Relaxed point defects in AgZnGaTe3 (Cm)

Each is one defect in a periodic cell, named by the atoms that it adds and removes. Nearby atoms may have rearranged, and its site needn't be the most stable one. Unless it was free, the lattice is the bulk crystal's, which may come from another functional.

In in place of one Zn atom (Ag8Ga8InTe24Zn7, charge +1), loosely relaxed in r2SCAN+rVV10:
48
Lattice="2.6803 8.6508 -5.662 2.6803 -8.6508 -5.662 -11.7948 0 -5.6093" pbc="T T T"
Te -5.234 -0.002 -14.502
Ga -5.916 -2.213 -13.076
Ga 1.447 -0.001 -13.146
Ga -5.919 2.204 -13.074
Te -1.111 -0.001 -12.681
Ag -1.911 -2.217 -11.233
Ag -1.912 2.213 -11.232
Te -4.563 -6.385 -10.893
Te -4.561 6.376 -10.895
Te -4.612 -2.154 -10.817
Te 2.646 0 -10.833
Te -4.613 2.146 -10.817
Zn 2.043 -2.163 -9.451
Zn -5.205 -4.286 -9.39
Zn -5.19 -0.004 -9.415
Zn 2.043 2.162 -9.449
Zn -5.204 4.278 -9.392
In -5.168 8.647 -9.392
Te -0.537 -6.484 -8.88
Te -7.8 -4.341 -8.878
Te -0.545 -2.163 -8.863
Te -7.784 -0.004 -8.856
Te -0.544 2.158 -8.864
Te -7.798 4.332 -8.877
Te -0.538 6.481 -8.879
Ga -1.307 -4.327 -7.475
Ga -8.592 -2.173 -7.502
Ga -1.325 -0.002 -7.461
Ga -8.59 2.162 -7.503
Ga -1.306 4.322 -7.475
Te -3.87 -4.342 -7.176
Te 3.327 -2.161 -7.188
Te -3.888 -0.001 -7.171
Te 3.324 2.162 -7.185
Te -3.869 4.339 -7.177
Ag 2.633 -4.321 -5.648
Ag -4.512 -2.169 -5.622
Ag 2.656 0 -5.625
Ag -4.514 2.168 -5.622
Ag 2.632 4.324 -5.644
Te -0.063 -4.336 -5.181
Te -0.05 -0.002 -5.181
Te -0.064 4.333 -5.179
Zn -0.629 -2.166 -3.808
Zn -0.626 2.161 -3.806
Te 0.659 -2.18 -1.545
Te 0.661 2.178 -1.543
Ag -0.015 -0.002 -0.035

In in place of one Zn atom (Ag8Ga8InTe24Zn7, charge -1), relaxed in r2SCAN+rVV10:
48
Lattice="2.6803 8.6508 -5.662 2.6803 -8.6508 -5.662 -11.7948 0 -5.6093" pbc="T T T"
Te -5.243 -0.004 -14.272
Te -1.376 0.003 -13.169
Ga -5.962 -2.158 -12.951
Ga 1.159 -0.002 -13.008
Ga -5.962 2.149 -12.95
Ag -1.89 -1.943 -11.312
Ag 5.309 -0.007 -11.254
Ag -1.887 1.947 -11.31
Ag -9.084 0.001 -11.165
Te -4.348 -6.271 -10.897
Te -4.354 6.261 -10.892
Te 2.592 -0.003 -10.785
Te -4.602 -2.169 -10.723
Te -4.6 2.154 -10.723
Zn 2.028 -2.154 -9.378
Zn -5.208 -0.009 -9.375
Zn 2.028 2.151 -9.378
Zn -5.141 -4.345 -9.346
Zn -5.14 4.331 -9.345
Te -7.762 -4.515 -8.894
Te -0.577 -2.158 -8.884
Te -0.577 2.156 -8.882
Te -7.76 4.505 -8.893
Te -0.479 -6.546 -8.768
Te -0.484 6.54 -8.771
Te -7.766 -0.004 -8.749
Ga -1.302 -4.356 -7.491
Ga -8.416 -2.363 -7.464
Ga -1.309 -0.001 -7.456
Ga -8.417 2.355 -7.463
Ga -1.3 4.35 -7.486
Te -11.03 -2.155 -7.177
Te -11.03 2.148 -7.169
Te -3.839 -4.41 -7.098
Te 3.27 -2.224 -7.083
Te -3.857 0.004 -7.131
Te 3.271 2.223 -7.083
Te -3.837 4.414 -7.097
Ag 2.6 -4.452 -5.619
Ag -4.31 -2.195 -5.571
Ag -4.305 2.205 -5.565
Ag 2.604 4.452 -5.618
In -8.821 -0.005 -5.342
Te -0.091 -4.349 -5.156
Te -0.031 -0.001 -5.175
Te -0.085 4.347 -5.155
Zn -0.603 -2.164 -3.777
Zn -0.595 2.163 -3.775

In in place of one Zn atom (Ag8Ga8InTe24Zn7, charge -3), relaxed in r2SCAN+rVV10:
48
Lattice="2.6803 8.6508 -5.662 2.6803 -8.6508 -5.662 -11.7948 0 -5.6093" pbc="T T T"
Te -5.091 -0.004 -14.521
In -1.918 -0.069 -14.005
Ga -5.936 -2.103 -13.125
Ga -5.935 2.099 -13.127
Ga 0.798 0.009 -12.996
Ag -9.071 -4.452 -11.316
Ag -9.068 4.445 -11.298
Ag -2.029 -2.603 -11.199
Ag -2.021 2.659 -11.142
Te -1.342 0.019 -10.956
Te 2.664 0.003 -10.868
Te -4.731 -2.224 -10.804
Te -4.726 2.225 -10.807
Zn -5.19 -4.474 -9.517
Zn -5.193 4.469 -9.522
Zn 2.084 -2.078 -9.398
Zn -5.187 0.004 -9.414
Zn 2.097 2.089 -9.403
Te -7.776 -4.414 -8.876
Te -7.793 0.007 -8.899
Te -7.774 4.401 -8.858
Te -0.465 -2.512 -8.802
Te -0.446 2.513 -8.78
Ga -1.442 -0.002 -8.208
Ga -8.501 -2.193 -7.482
Ga -1.141 -4.606 -7.445
Ga -8.498 2.182 -7.447
Ga -1.142 4.609 -7.437
Te -3.755 -4.32 -7.322
Te -3.759 4.32 -7.323
Te -3.857 0.003 -7.204
Te 3.325 -2.167 -7.112
Te 3.325 2.166 -7.112
Ag -4.51 -2.254 -5.621
Ag -11.791 -0.004 -5.613
Ag 2.514 0 -5.598
Ag -4.52 2.256 -5.617
Te -0.211 -0.007 -5.525
Te -7.243 -2.06 -5.218
Te -7.244 2.035 -5.182
Te 0.036 -4.411 -5.133
Te 0.037 4.421 -5.123
Zn -0.602 -2.109 -3.977
Zn -0.591 2.104 -3.987
Te -3.128 -2.008 -3.244
Te -3.119 2.011 -3.25
Te 0.719 -2.117 -1.682
Te 0.719 2.103 -1.683

In in place of one Zn atom (Ag8Ga8InTe24Zn7, charge -2, atomic moments summing to 0.6 μB), relaxed in r2SCAN+rVV10:
48
Lattice="2.6803 8.6508 -5.662 2.6803 -8.6508 -5.662 -11.7948 0 -5.6093" pbc="T T T"
Ag -6.364 -0.01 -16.866
Te -4.959 -0.005 -14.493
In -1.772 -0.023 -14.25
Ga -5.89 -2.095 -13.131
Ga -5.887 2.089 -13.131
Ga 0.933 0.006 -12.968
Ag -2.036 -2.609 -11.152
Te -1.256 0.015 -11.208
Ag -2.033 2.646 -11.12
Te -4.715 -2.196 -10.796
Te 2.714 0 -10.842
Te -4.711 2.187 -10.794
Zn -5.206 -4.435 -9.516
Zn -5.202 4.426 -9.518
Zn 2.11 -2.101 -9.397
Zn -5.247 -0.006 -9.397
Zn 2.116 2.107 -9.405
Te -7.79 -4.402 -8.88
Te -7.84 0.001 -8.894
Te -7.787 4.393 -8.873
Te -0.455 -2.484 -8.816
Te -0.444 2.486 -8.803
Ga -1.396 0 -8.241
Ga -8.546 -2.197 -7.483
Ga -8.544 2.19 -7.472
Ga -1.203 -4.534 -7.4
Ga -1.203 4.538 -7.391
Te -3.805 -4.303 -7.304
Te -3.805 4.306 -7.301
Te -3.819 0.002 -7.247
Te 3.361 -2.148 -7.124
Te 3.362 2.146 -7.129
Ag 2.686 -4.409 -5.7
Ag 2.687 4.399 -5.69
Ag -4.501 -2.204 -5.627
Ag 2.493 0.001 -5.608
Ag -4.508 2.205 -5.629
Te -0.23 -0.001 -5.507
Te -7.244 -2.112 -5.239
Te -7.245 2.098 -5.226
Te 0 -4.362 -5.108
Te 0 4.366 -5.097
Zn -0.631 -2.052 -3.925
Zn -0.626 2.051 -3.921
Te -3.204 -2.042 -3.194
Te -3.2 2.046 -3.199
Te 0.678 -2.123 -1.638
Te 0.68 2.107 -1.633

In in place of one Zn atom (Ag8Ga8InTe24Zn7, atomic moments summing to 0.6 μB), relaxed in r2SCAN+rVV10:
48
Lattice="2.6803 8.6508 -5.662 2.6803 -8.6508 -5.662 -11.7948 0 -5.6093" pbc="T T T"
In -2.289 -0.018 -14.913
Te -5.177 -0.004 -14.432
Ga -5.952 -2.185 -13.089
Ga 1.454 0 -13.053
Ga -5.949 2.178 -13.087
Te -1.019 0.01 -12.338
Ag -1.96 -2.317 -11.209
Ag -9.131 0.005 -11.231
Ag -1.961 2.329 -11.2
Te -4.651 -2.153 -10.821
Te 2.773 -0.002 -10.804
Te -4.653 2.137 -10.817
Zn -5.221 -4.317 -9.45
Zn -5.208 4.309 -9.455
Zn 2.04 -2.119 -9.428
Zn -5.213 -0.012 -9.416
Zn 2.039 2.12 -9.435
Te -0.539 -6.507 -8.864
Te -7.814 -4.412 -8.941
Te -0.551 -2.177 -8.857
Te -7.792 -0.002 -8.851
Te -0.548 2.176 -8.852
Te -7.802 4.397 -8.928
Te -0.545 6.505 -8.865
Ga -8.563 -2.234 -7.554
Ga -1.308 -4.341 -7.47
Ga -1.333 -0.003 -7.483
Ga -8.554 2.22 -7.539
Ga -1.301 4.338 -7.463
Te -3.88 -4.326 -7.221
Te 3.291 -2.186 -7.151
Te -3.89 0.004 -7.173
Te 3.294 2.186 -7.158
Te -3.874 4.331 -7.222
Ag 2.579 -4.389 -5.684
Ag 2.587 4.374 -5.666
Ag -4.492 -2.178 -5.626
Ag -11.668 -0.005 -5.6
Ag -4.494 2.188 -5.621
Te -7.228 -2.309 -5.323
Te -7.227 2.293 -5.302
Te -0.098 -4.355 -5.159
Te -0.056 -0.005 -5.202
Te -0.093 4.356 -5.151
Zn -0.64 -2.159 -3.809
Zn -0.634 2.152 -3.814
Te 0.684 -2.169 -1.576
Te 0.69 2.153 -1.58
